Relaxed structures from a DFT study of 3-hexyne adsorbed on α-cristobalite SiO2(101) with 4.9 single silanols per nm²

They can include metastable forms and reference structures, such as a clean host or a free molecule. Learned potentials proposed many of the starting structures, and made any amorphous part.

A slab (C6H26O64Si32), relaxed in r2SCAN+rVV10 with the first 40 atoms held:
128
Lattice="12.8567 0 0 -2.0524 12.6918 0 0 0 32" pbc="T T F"
H 7.08 2.814 5
H 3.353 5.987 5
H -0.375 9.16 5
H 8.755 12.333 5
H 1.73 0.184 5.474
H 10.859 3.357 5.474
H 7.132 6.53 5.474
H 3.405 9.703 5.474
O 5.86 1.102 6.332
O 2.133 4.275 6.332
O 11.262 7.448 6.332
O 7.535 10.621 6.332
Si 6.589 2.542 6.355
Si 2.862 5.715 6.355
Si -0.866 8.888 6.355
Si 8.264 12.061 6.355
Si 2.254 0.294 6.843
O 9.267 0.518 6.773
Si 11.383 3.467 6.843
O 5.539 3.691 6.773
Si 7.656 6.64 6.843
O 1.812 6.864 6.773
Si 3.929 9.813 6.843
O 10.941 10.037 6.773
O 0 2.816 6.898
O 9.129 5.989 6.898
O 5.402 9.162 6.898
O 1.675 12.335 6.898
Si 5.232 0.017 7.345
O 2.383 1.84 7.29
Si 1.505 3.19 7.345
O 11.512 5.013 7.29
Si 10.634 6.363 7.345
O 7.785 8.186 7.29
Si 6.907 9.536 7.345
O 4.058 11.358 7.29
O 7.806 2.577 7.414
O 4.078 5.75 7.414
O 0.351 8.923 7.414
O 9.48 12.096 7.414
Si 1.649 8.065 7.848
Si 9.105 1.718 7.852
O 10.406 2.675 7.864
Si 5.377 4.892 7.852
O 6.679 5.847 7.865
O 2.954 9.018 7.865
Si 10.782 11.24 7.852
O -0.774 12.195 7.862
O 5.261 0.665 8.821
O 1.539 3.839 8.819
O 10.63 6.997 8.831
O 6.927 10.159 8.832
O 8.918 1.13 9.346
O 5.179 4.315 9.348
O 1.433 7.486 9.34
O 10.61 10.676 9.355
O 0.057 2.183 10.21
O 1.784 11.675 10.234
Si 4.596 0.413 10.264
Si 0.854 3.592 10.252
O 9.169 5.378 10.294
Si 9.974 6.785 10.291
O 5.477 8.528 10.304
Si 6.277 9.937 10.287
O 3.56 1.604 10.601
O -0.159 4.802 10.583
O 8.989 8.014 10.64
O 5.263 11.156 10.6
Si 9.396 1.359 10.878
Si 5.649 4.513 10.885
Si 1.93 7.683 10.865
Si -1.76 10.906 10.885
O 10.868 0.75 11.129
O 7.116 3.891 11.128
O 3.394 7.041 11.07
O -0.292 10.289 11.137
O 9.511 2.931 11.221
O 2.072 9.247 11.247
O -1.641 12.476 11.248
O 5.764 6.075 11.278
O 5.755 0.445 11.394
Si 12.411 1.147 11.358
O 2.005 3.593 11.39
Si 8.657 4.292 11.388
O 11.154 6.775 11.399
Si 4.926 7.454 11.382
O 7.436 9.968 11.41
Si 1.261 10.638 11.371
Si 3.326 2.729 11.745
Si -0.384 5.911 11.743
Si 5.027 12.277 11.747
O 8.346 0.585 11.839
O 4.596 3.725 11.83
O 0.883 6.917 11.832
Si 8.783 9.145 11.792
O 10.046 10.148 11.843
O -0.228 1.856 12.812
O 5.145 8.148 12.839
O 1.503 11.313 12.836
O 8.809 4.891 12.887
H 0.671 1.808 13.167
O 2.984 2.009 13.166
H -0.457 4.236 13.228
H 9.69 5.148 13.186
O -0.665 5.176 13.167
H 2.415 11.287 13.16
O 4.674 11.551 13.163
H 3.346 1.129 13.317
O 8.636 8.499 13.267
H 5.115 10.715 13.353
H 7.797 8.069 13.458
H 4.838 7.605 13.594
H 6.603 5.603 13.819
H 2.555 8.585 13.802
H 5.604 3.337 14.248
H 1.682 6.249 14.215
C 6.152 5.365 14.787
C 4.798 5.898 14.842
C 2.151 8.282 14.768
H 1.102 8.579 14.801
H 7.232 3.501 14.924
C 3.657 6.295 14.892
C 6.202 3.848 15.002
C 2.283 6.769 14.967
H 6.77 5.865 15.539
H 2.691 8.825 15.546
H 1.867 6.487 15.94
H 5.812 3.584 15.985

A slab (C6H26O64Si32), relaxed in r2SCAN+rVV10 with the first 40 atoms held:
128
Lattice="12.8567 0 0 -2.0524 12.6918 0 0 0 32" pbc="T T F"
H 7.08 2.814 5
H 3.353 5.987 5
H -0.375 9.16 5
H 8.755 12.333 5
H 1.73 0.184 5.474
H 10.859 3.357 5.474
H 7.132 6.53 5.474
H 3.405 9.703 5.474
O 5.86 1.102 6.332
O 2.133 4.275 6.332
O 11.262 7.448 6.332
O 7.535 10.621 6.332
Si 6.589 2.542 6.355
Si 2.862 5.715 6.355
Si -0.866 8.888 6.355
Si 8.264 12.061 6.355
Si 2.254 0.294 6.843
O 9.267 0.518 6.773
Si 11.383 3.467 6.843
O 5.539 3.691 6.773
Si 7.656 6.64 6.843
O 1.812 6.864 6.773
Si 3.929 9.813 6.843
O 10.941 10.037 6.773
O 0 2.816 6.898
O 9.129 5.989 6.898
O 5.402 9.162 6.898
O 1.675 12.335 6.898
Si 5.232 0.017 7.345
O 2.383 1.84 7.29
Si 1.505 3.19 7.345
O 11.512 5.013 7.29
Si 10.634 6.363 7.345
O 7.785 8.186 7.29
Si 6.907 9.536 7.345
O 4.058 11.358 7.29
O 7.806 2.577 7.414
O 4.078 5.75 7.414
O 0.351 8.923 7.414
O 9.48 12.096 7.414
Si 9.105 1.718 7.852
O 10.407 2.675 7.864
Si 5.376 4.892 7.853
O 6.68 5.846 7.864
Si 1.653 8.065 7.852
O 2.952 9.023 7.863
Si 10.78 11.239 7.854
O -0.774 12.194 7.863
O 5.251 0.659 8.824
O 1.537 3.834 8.82
O 10.622 6.997 8.833
O 6.917 10.196 8.811
O 8.917 1.131 9.346
O 5.172 4.32 9.35
O 1.477 7.491 9.353
O 10.604 10.674 9.361
O 0.049 2.191 10.225
O 5.485 8.522 10.239
Si 6.244 9.953 10.249
O 1.726 11.709 10.25
Si 4.573 0.429 10.263
Si 0.849 3.599 10.253
O 9.18 5.372 10.311
Si 9.976 6.783 10.297
O 3.56 1.643 10.589
O -0.159 4.819 10.567
O 5.21 11.15 10.577
O 8.986 8.007 10.66
Si 9.381 1.354 10.883
Si 5.651 4.527 10.884
Si 1.946 7.712 10.889
Si 11.067 10.905 10.897
O 10.855 0.753 11.143
O 7.112 3.89 11.114
O 9.494 2.922 11.238
O 3.42 7.118 11.158
O -0.326 10.287 11.179
O 5.784 6.092 11.257
O 2.05 9.282 11.252
O -1.666 12.474 11.258
O 5.729 0.447 11.396
Si 12.398 1.153 11.37
O 1.997 3.614 11.392
Si 8.649 4.289 11.401
O 11.161 6.784 11.401
Si 4.974 7.483 11.384
O 7.415 10.014 11.356
Si 1.227 10.661 11.388
Si 3.324 2.757 11.743
Si -0.371 5.917 11.741
Si 4.998 12.267 11.734
O 8.326 0.564 11.826
O 4.589 3.758 11.837
O 0.888 6.932 11.831
Si 8.723 9.159 11.776
O 10.011 10.14 11.854
O -0.233 1.853 12.827
O 5.226 8.166 12.842
O 8.781 4.885 12.9
O 1.477 11.329 12.856
O 4.646 11.535 13.147
H 0.673 1.818 13.165
O 2.973 2.026 13.156
H -0.436 4.24 13.228
O -0.648 5.177 13.158
H 9.64 5.188 13.221
H 6.139 8.137 13.167
O 8.294 8.55 13.208
H 2.395 11.309 13.164
H 3.362 1.16 13.319
H -1.293 8.319 13.335
H 5.04 10.671 13.311
H 8.898 8.038 13.781
H 7.056 6.214 14.327
C -1.253 8.263 14.427
H -0.449 10.263 14.596
H -0.306 7.77 14.669
H 10.646 10.186 14.738
C 10.51 7.432 14.913
C -1.279 9.683 15.002
C 7.121 6.396 15.4
C 9.597 6.775 15.36
H 6.924 7.452 15.593
H 8.675 4.933 15.705
H 6.348 5.806 15.893
C 8.504 5.992 15.922
H -1.196 9.666 16.089
H 8.534 6.096 17.012

A slab (C6H26O64Si32), relaxed in r2SCAN+rVV10 with the first 40 atoms held:
128
Lattice="12.8567 0 0 -2.0524 12.6918 0 0 0 32" pbc="T T F"
H 7.08 2.814 5
H 3.353 5.987 5
H -0.375 9.16 5
H 8.755 12.333 5
H 1.73 0.184 5.474
H 10.859 3.357 5.474
H 7.132 6.53 5.474
H 3.405 9.703 5.474
O 5.86 1.102 6.332
O 2.133 4.275 6.332
O 11.262 7.448 6.332
O 7.535 10.621 6.332
Si 6.589 2.542 6.355
Si 2.862 5.715 6.355
Si -0.866 8.888 6.355
Si 8.264 12.061 6.355
Si 2.254 0.294 6.843
O 9.267 0.518 6.773
Si 11.383 3.467 6.843
O 5.539 3.691 6.773
Si 7.656 6.64 6.843
O 1.812 6.864 6.773
Si 3.929 9.813 6.843
O 10.941 10.037 6.773
O 0 2.816 6.898
O 9.129 5.989 6.898
O 5.402 9.162 6.898
O 1.675 12.335 6.898
Si 5.232 0.017 7.345
O 2.383 1.84 7.29
Si 1.505 3.19 7.345
O 11.512 5.013 7.29
Si 10.634 6.363 7.345
O 7.785 8.186 7.29
Si 6.907 9.536 7.345
O 4.058 11.358 7.29
O 7.806 2.577 7.414
O 4.078 5.75 7.414
O 0.351 8.923 7.414
O 9.48 12.096 7.414
Si 1.646 8.064 7.847
Si 9.105 1.718 7.855
O 10.408 2.674 7.864
Si 5.377 4.892 7.854
O 6.68 5.846 7.864
O 2.953 9.015 7.866
Si 10.782 11.239 7.852
O -0.774 12.196 7.862
O 5.259 0.658 8.825
O 1.54 3.836 8.82
O 10.647 7.002 8.826
O 6.939 10.146 8.838
O 1.402 7.485 9.334
O 8.916 1.15 9.357
O 5.178 4.329 9.357
O 10.608 10.674 9.353
O 0.07 2.167 10.209
O 9.19 5.345 10.246
O 1.781 11.661 10.235
Si 4.599 0.396 10.269
Si 0.861 3.579 10.253
Si 9.981 6.761 10.272
O 5.47 8.513 10.289
Si 6.288 9.911 10.294
O 3.568 1.591 10.613
O -0.161 4.782 10.587
O 8.976 7.971 10.624
O 5.283 11.138 10.605
Si 9.39 1.36 10.893
Si 5.64 4.525 10.897
Si 1.913 7.669 10.855
Si 11.085 10.896 10.887
O 3.376 7.018 11.018
O 10.867 0.76 11.135
O 7.117 3.923 11.136
O -0.302 10.28 11.14
O 2.058 9.229 11.25
O 9.496 2.927 11.271
O 5.742 6.084 11.312
O -1.653 12.463 11.261
O 5.761 0.418 11.395
Si 12.413 1.142 11.363
O 2.014 3.586 11.388
Si 8.662 4.304 11.376
O 11.148 6.757 11.392
Si 4.891 7.459 11.374
O 7.439 9.916 11.427
Si 1.252 10.625 11.372
Si -0.391 5.893 11.742
O 8.346 0.572 11.846
Si 3.332 2.721 11.752
O 4.603 3.715 11.839
O 0.877 6.897 11.834
Si 8.791 9.093 11.789
O 10.026 10.134 11.831
Si 5.034 12.251 11.753
O -0.218 1.858 12.813
O 8.846 4.988 12.846
O 5.031 8.193 12.816
O 1.497 11.3 12.836
H 0.683 1.806 13.163
O 2.975 2.004 13.171
H -0.439 4.231 13.241
H 9.753 5.067 13.168
O -0.698 5.157 13.162
O 8.697 8.405 13.248
H 2.409 11.271 13.159
O 4.685 11.517 13.165
H 3.344 1.128 13.331
H 8.382 7.497 13.295
H 5.084 10.652 13.318
H 4.747 7.657 13.582
H 6.392 5.403 13.722
H 2.469 8.636 13.813
H 1.563 6.331 14.297
C 6.051 5.411 14.761
C 4.688 5.916 14.822
C 2.095 8.362 14.799
C 3.56 6.345 14.905
H 1.056 8.685 14.866
C 2.2 6.849 15.019
H 6.056 4.366 15.084
H 7.043 7.274 15.287
H 8.037 5.825 15.512
H 2.677 8.905 15.546
C 7.029 6.231 15.608
H 1.813 6.593 16.01
H 6.745 6.21 16.66

A slab (C6H26O64Si32), relaxed in r2SCAN+rVV10 with the first 40 atoms held:
128
Lattice="12.8567 0 0 -2.0524 12.6918 0 0 0 32" pbc="T T F"
H 7.08 2.814 5
H 3.353 5.987 5
H -0.375 9.16 5
H 8.755 12.333 5
H 1.73 0.184 5.474
H 10.859 3.357 5.474
H 7.132 6.53 5.474
H 3.405 9.703 5.474
O 5.86 1.102 6.332
O 2.133 4.275 6.332
O 11.262 7.448 6.332
O 7.535 10.621 6.332
Si 6.589 2.542 6.355
Si 2.862 5.715 6.355
Si -0.866 8.888 6.355
Si 8.264 12.061 6.355
Si 2.254 0.294 6.843
O 9.267 0.518 6.773
Si 11.383 3.467 6.843
O 5.539 3.691 6.773
Si 7.656 6.64 6.843
O 1.812 6.864 6.773
Si 3.929 9.813 6.843
O 10.941 10.037 6.773
O 0 2.816 6.898
O 9.129 5.989 6.898
O 5.402 9.162 6.898
O 1.675 12.335 6.898
Si 5.232 0.017 7.345
O 2.383 1.84 7.29
Si 1.505 3.19 7.345
O 11.512 5.013 7.29
Si 10.634 6.363 7.345
O 7.785 8.186 7.29
Si 6.907 9.536 7.345
O 4.058 11.358 7.29
O 7.806 2.577 7.414
O 4.078 5.75 7.414
O 0.351 8.923 7.414
O 9.48 12.096 7.414
Si 9.101 1.719 7.846
Si 10.779 11.236 7.85
O 10.41 2.668 7.867
Si 5.383 4.893 7.854
O 6.681 5.851 7.864
Si 1.652 8.067 7.855
O 2.953 9.022 7.861
O -0.777 12.196 7.864
O 5.271 0.671 8.819
O 10.673 7.043 8.803
O 6.955 10.191 8.816
O 1.442 3.747 8.861
O 8.847 1.153 9.334
O 10.599 10.629 9.335
O 5.233 4.33 9.365
O 1.489 7.505 9.364
O 9.376 5.3 10.233
O 5.517 8.519 10.219
Si 4.634 0.437 10.276
Si 10.046 6.773 10.255
Si 6.297 9.936 10.258
O 1.762 11.735 10.25
Si 0.928 3.644 10.39
O 3.641 1.659 10.638
O 8.949 7.911 10.6
O 5.274 11.133 10.601
O 0.183 2.247 10.705
O -0.062 4.88 10.698
Si 9.434 1.314 10.832
O 10.908 0.672 10.883
Si 5.784 4.555 10.877
Si 1.994 7.747 10.887
Si 11.098 10.828 10.862
O 7.266 3.967 11.088
O 3.459 7.114 11.129
O -0.275 10.229 11.084
O 2.142 9.321 11.23
O 9.596 2.864 11.26
O 2.242 3.796 11.328
O 5.855 6.12 11.257
O -1.649 12.385 11.252
O 5.811 0.44 11.387
Si 8.821 4.276 11.367
O 11.215 6.897 11.358
Si 5.006 7.487 11.366
O 7.462 9.95 11.383
Si 1.252 10.662 11.358
Si 12.365 1.022 11.531
Si 3.472 2.837 11.73
Si 8.764 9.055 11.734
Si 5.071 12.257 11.75
O 8.418 0.534 11.832
Si -0.34 6.041 11.801
O 10.062 10.016 11.809
O 4.797 3.74 11.868
O 0.943 7.026 11.878
O 9.053 4.955 12.829
O 5.234 8.185 12.824
O 1.419 11.337 12.835
H 9.974 4.987 13.133
H 8.77 12.157 13.122
O 3.073 2.181 13.18
O -0.748 5.412 13.235
H 6.139 8.136 13.164
O 8.405 8.363 13.166
H 2.311 11.305 13.205
O 4.733 11.537 13.171
H 3.195 1.23 13.287
H 5.047 10.633 13.288
C 12.135 1.158 13.358
H 8.805 7.508 13.355
H 1.465 2.827 13.536
H -0.206 4.644 13.518
O 0.546 3.143 13.66
C 9.287 12.681 13.931
H 10.992 11.34 14.059
C -0.245 2.113 14.166
H 10.545 0.36 14.585
C 10.162 11.677 14.683
H 9.584 10.798 14.974
C 12.388 2.264 15.635
H 10.587 12.121 15.585
H 11.962 3.26 15.803
H 11.658 1.536 15.986
H 1.557 2.894 16.11
H 1.287 1.159 16.294
C 0.835 2.143 16.431
H 0.649 2.287 17.496
